Relaxed structures: Ibam SiSe2(110) on P4mm BaTiO3(100)

2 cells of SiSe2(110) on 4 of BaTiO3(100), with [001] along [011]; the film is strained by −0.1% and −3.3% in the plane and +0.6% along its normal. The learned potential PET-MAD placed the film on the substrate, for up to three pairs of terminations. DFT then relaxed up to 6 Å on each side of the interface, with the rest of the substrate held and the rest of the film rigid, and the same atoms of each slab alone.

The interface (20 Ba, 60 O, 32 Se, 16 Si and 20 Ti atoms), relaxed in r2SCAN+rVV10:
148
Lattice="3.9762 4.0379 0 -7.9523 8.0758 0 0 0 53.76" pbc="T T F"
O 0.096 1.929 7.139
O -3.88 5.967 7.139
O 0.096 5.967 7.139
O -3.88 10.005 7.139
O -1.941 3.887 7.162
O 2.035 3.887 7.162
O -5.917 7.925 7.162
O -1.941 7.925 7.162
Ti -2.064 2.096 7.272
Ti 1.912 2.096 7.272
Ti -6.04 6.134 7.272
Ti -2.064 6.134 7.272
Ba -0.019 4.047 9.072
Ba 3.957 4.047 9.072
Ba -3.995 8.085 9.072
Ba -0.019 8.085 9.072
O -1.966 6.004 9.152
O 2.011 6.004 9.152
O -5.942 10.042 9.152
O -1.966 10.042 9.152
O 0.048 1.962 11.139
O -1.969 3.935 11.142
O 2.007 3.935 11.142
O -3.928 6 11.139
O 0.048 6 11.139
O -5.945 7.973 11.142
O -1.969 7.973 11.142
O -3.928 10.038 11.139
Ti -2.057 2.101 11.157
Ti 1.919 2.101 11.157
Ti -6.033 6.139 11.157
Ti -2.057 6.139 11.157
Ba 0 0.013 13.125
Ba -3.976 4.051 13.125
Ba 0 4.051 13.125
O -1.988 6.012 13.125
O 1.988 6.012 13.125
Ba -3.976 8.088 13.125
O -5.964 10.05 13.125
O -1.988 10.05 13.125
O 0 1.974 15.113
Ti -1.988 2.087 15.113
Ti 1.988 2.087 15.113
O -1.988 3.953 15.113
O 1.988 3.953 15.113
O -3.976 6.012 15.113
O 0 6.012 15.113
Ti -5.964 6.125 15.113
Ti -1.988 6.125 15.113
O -5.964 7.991 15.113
O -1.988 7.991 15.113
O -3.976 10.05 15.113
Ba 0 0.013 17.101
Ba -3.976 4.051 17.101
Ba 0 4.051 17.101
O -1.988 6.012 17.101
O 1.988 6.012 17.101
Ba -3.976 8.088 17.101
O -5.964 10.05 17.101
O -1.988 10.05 17.101
O 0 1.974 19.089
Ti -1.988 2.087 19.089
Ti 1.988 2.087 19.089
O -1.988 3.953 19.089
O 1.988 3.953 19.089
O -3.976 6.012 19.089
O 0 6.012 19.089
Ti -5.964 6.125 19.089
Ti -1.988 6.125 19.089
O -5.964 7.991 19.089
O -1.988 7.991 19.089
O -3.976 10.05 19.089
Ba 0 0.013 21.053
Ba -3.979 4.049 21.053
Ba 0.001 4.049 21.055
O -1.987 6.012 21.056
O 1.99 6.013 21.055
Ba -3.977 8.085 21.055
O -1.987 10.049 21.054
O -5.962 10.051 21.058
O 0.006 1.987 23.085
Ti -1.996 2.082 23.111
Ti 1.989 2.073 23.111
O -1.987 3.976 23.089
O 1.997 3.97 23.092
O -3.972 6.015 23.086
O 0.005 6.02 23.08
Ti -5.977 6.113 23.112
Ti -1.995 6.104 23.111
O -5.963 8.01 23.087
O -1.991 8.006 23.092
O -3.973 10.056 23.083
Ba -0.006 0.042 24.958
Ba 0.018 4.052 24.971
O -1.976 6.008 25.003
O 1.986 6.014 24.993
Ba -3.977 8.072 24.973
Ba -0.024 8.095 24.958
O -5.957 10.04 25.002
O -1.986 10.055 24.993
Se -2.036 4.138 27.902
Se -4.037 10.171 27.891
Se 1.43 4.658 29.107
Se -4.513 6.702 29.101
Si -2.731 2.829 29.621
Si -0.776 4.883 29.637
Si -6.724 6.861 29.611
Si -4.762 8.906 29.631
Se 0.968 1.006 30.051
Se -0.977 7.103 30.059
Se -1.472 3.577 31.363
Se -3.471 9.63 31.356
Se 1.888 4.256 32.898
Se -4.076 6.275 32.898
Se -0.63 6.866 34.179
Se -6.594 8.885 34.179
Si -0.854 0.989 34.643
Si 1.134 3.017 34.646
Si -4.83 5.036 34.646
Si -2.842 7.046 34.643
Se -1.079 3.196 35.114
Se -3.067 9.252 35.114
Se 2.365 3.789 36.392
Se -3.6 5.808 36.392
Se -0.336 6.515 38.028
Se -6.3 8.534 38.028
Se -0.866 3.068 39.309
Se -2.853 9.125 39.309
Si -3.078 3.248 39.773
Si -1.09 5.275 39.776
Si -7.054 7.294 39.776
Si -5.066 9.305 39.773
Se 2.661 3.435 40.244
Se -3.303 5.454 40.244
Se 0.141 6.048 41.522
Se -5.824 8.067 41.522
Se -0.454 2.661 43.13
Se -2.442 8.718 43.13
Se 2.992 3.241 44.475
Se -2.973 5.26 44.475
Si -1.214 1.425 44.874
Si 0.766 3.45 44.874
Si -5.199 5.469 44.874
Si -3.202 7.481 44.874
Se 0.542 5.671 45.295
Se -5.422 7.69 45.295
Se 0.001 2.219 46.617
Se -1.987 8.276 46.617

The strained slab of Ibam SiSe2(110) alone (32 Se and 16 Si atoms), relaxed in r2SCAN+rVV10:
48
Lattice="3.9762 4.0379 0 -7.9523 8.0758 0 0 0 32" pbc="T T F"
Se -1.962 4.076 6.596
Se -3.949 10.13 6.595
Se 1.479 4.658 7.92
Se -4.484 6.676 7.918
Si -2.725 2.841 8.339
Si -0.742 4.864 8.338
Si -6.705 6.882 8.336
Si -4.712 8.896 8.337
Se 1.013 1.029 8.73
Se -0.973 7.087 8.734
Se -1.501 3.625 10.082
Se -3.487 9.681 10.08
Se 1.879 4.282 11.686
Se -4.085 6.301 11.686
Se -0.639 6.892 12.967
Se -6.603 8.911 12.967
Si -0.864 1.015 13.431
Si 1.125 3.042 13.435
Si -4.84 5.061 13.435
Si -2.852 7.072 13.431
Se -1.088 3.221 13.903
Se -3.076 9.278 13.903
Se 2.355 3.815 15.18
Se -3.609 5.834 15.18
Se -0.345 6.541 16.816
Se -6.309 8.559 16.816
Se -0.875 3.094 18.097
Se -2.863 9.15 18.097
Si -3.088 3.273 18.561
Si -1.099 5.301 18.565
Si -7.064 7.32 18.565
Si -5.076 9.33 18.561
Se 2.652 3.461 19.033
Se -3.312 5.48 19.033
Se 0.131 6.074 20.31
Se -5.833 8.093 20.31
Se -0.463 2.687 21.919
Se -2.451 8.744 21.919
Se 2.982 3.266 23.263
Se -2.982 5.285 23.263
Si -1.224 1.45 23.663
Si 0.756 3.476 23.662
Si -5.208 5.495 23.662
Si -3.212 7.507 23.663
Se 0.533 5.697 24.084
Se -5.431 7.715 24.084
Se -0.008 2.244 25.405
Se -1.996 8.301 25.405

The interface (20 Ba, 60 O, 32 Se, 16 Si and 20 Ti atoms), relaxed in r2SCAN+rVV10:
148
Lattice="3.9762 4.0379 0 -7.9523 8.0758 0 0 0 53.76" pbc="T T F"
Ba 0.01 0.02 7.417
Ba -3.967 4.058 7.417
Ba 0.01 4.058 7.417
O -1.995 6.006 7.371
O 1.981 6.006 7.371
Ba -3.966 8.096 7.417
O -5.971 10.044 7.371
O -1.995 10.044 7.371
O -0.009 1.98 9.282
Ti -1.972 2.074 9.264
Ti 2.004 2.074 9.264
O -1.99 3.969 9.274
O 1.986 3.969 9.274
O -3.985 6.018 9.282
O -0.009 6.018 9.282
Ti -5.949 6.112 9.264
Ti -1.972 6.112 9.264
O -5.966 8.007 9.274
O -1.99 8.007 9.274
O -3.985 10.056 9.282
Ba 0.004 0.014 11.322
Ba -3.973 4.052 11.322
Ba 0.004 4.052 11.322
O -1.99 6.01 11.311
O 1.986 6.01 11.311
Ba -3.973 8.089 11.322
O -5.966 10.048 11.311
O -1.99 10.048 11.311
O 0 1.974 13.282
Ti -1.988 2.087 13.282
Ti 1.988 2.087 13.282
O -1.988 3.953 13.282
O 1.988 3.953 13.282
O -3.976 6.012 13.282
O 0 6.012 13.282
Ti -5.964 6.125 13.282
Ti -1.988 6.125 13.282
O -5.964 7.991 13.282
O -1.988 7.991 13.282
O -3.976 10.05 13.282
Ba 0 0.013 15.27
Ba -3.976 4.051 15.27
Ba 0 4.051 15.27
O -1.988 6.012 15.27
O 1.988 6.012 15.27
Ba -3.976 8.088 15.27
O -5.964 10.05 15.27
O -1.988 10.05 15.27
O 0 1.974 17.258
Ti -1.988 2.087 17.258
Ti 1.988 2.087 17.258
O -1.988 3.953 17.258
O 1.988 3.953 17.258
O -3.976 6.012 17.258
O 0 6.012 17.258
Ti -5.964 6.125 17.258
Ti -1.988 6.125 17.258
O -5.964 7.991 17.258
O -1.988 7.991 17.258
O -3.976 10.05 17.258
Ba 0 0.013 19.246
Ba -3.976 4.051 19.246
Ba 0 4.051 19.246
O -1.988 6.012 19.246
O 1.988 6.012 19.246
Ba -3.976 8.088 19.246
O -5.964 10.05 19.246
O -1.988 10.05 19.246
O 0.043 1.968 21.235
Ti -2.054 2.103 21.235
Ti 1.922 2.103 21.215
O -1.971 3.942 21.228
O 2.004 3.941 21.232
O -3.93 6.003 21.233
O 0.04 6.004 21.23
Ti -6.032 6.144 21.212
Ti -2.048 6.134 21.21
O -5.946 7.978 21.219
O -1.97 7.974 21.232
O -3.93 10.043 21.22
O -1.959 5.994 23.229
O 1.999 6.016 23.23
O -5.922 10.027 23.202
O -1.975 10.055 23.218
Ba -0.013 4.04 23.314
Ba 3.95 4.056 23.296
Ba -3.989 8.081 23.284
Ba -0.02 8.087 23.288
Ti -2.093 2.126 25.145
Ti 1.934 2.076 25.079
Ti -6.041 6.144 25.091
Ti -2.062 6.136 25.096
O 0.114 1.94 25.179
O -1.956 3.909 25.225
O 2.034 3.868 25.171
O -3.901 5.968 25.193
O 0.07 5.98 25.237
O -5.918 7.937 25.202
O -1.941 7.937 25.168
O -3.886 10.001 25.222
Se 2.763 5.233 27.666
Se -3.33 7.407 27.762
Se -0.834 4.802 28.838
Se -2.769 10.835 28.922
Si -0.609 2.602 29.358
Si 1.367 4.604 29.358
Si -4.55 6.624 29.498
Si -2.573 8.641 29.5
Se 1.609 2.389 29.8
Se -4.328 4.405 29.944
Se 2.096 5.889 31.089
Se -3.865 7.929 31.236
Se -1.262 5.223 32.718
Se -3.25 11.28 32.718
Se 1.256 2.614 33.999
Se -0.732 8.67 33.999
Si -2.496 4.453 34.463
Si -0.508 6.463 34.466
Si -6.472 8.482 34.466
Si -4.484 10.509 34.463
Se 1.705 6.284 34.934
Se -4.259 8.303 34.934
Se -1.738 5.69 36.212
Se -3.727 11.747 36.212
Se 0.962 2.965 37.847
Se -1.026 9.022 37.847
Se 1.492 6.412 39.128
Se -4.473 8.431 39.128
Si -0.272 2.194 39.593
Si 1.716 4.204 39.596
Si -4.248 6.223 39.596
Si -2.26 8.251 39.593
Se 3.929 4.026 40.064
Se -2.035 6.045 40.064
Se 0.486 3.432 41.342
Se -1.502 9.489 41.342
Se 1.08 6.819 42.95
Se -4.884 8.838 42.95
Se 3.599 4.22 44.295
Se -2.365 6.239 44.295
Si -2.136 4.017 44.694
Si -0.139 6.03 44.694
Si -6.103 8.049 44.694
Si -4.124 10.074 44.694
Se 0.084 3.809 45.115
Se -1.904 9.866 45.115
Se 0.625 7.261 46.437
Se -5.339 9.28 46.437
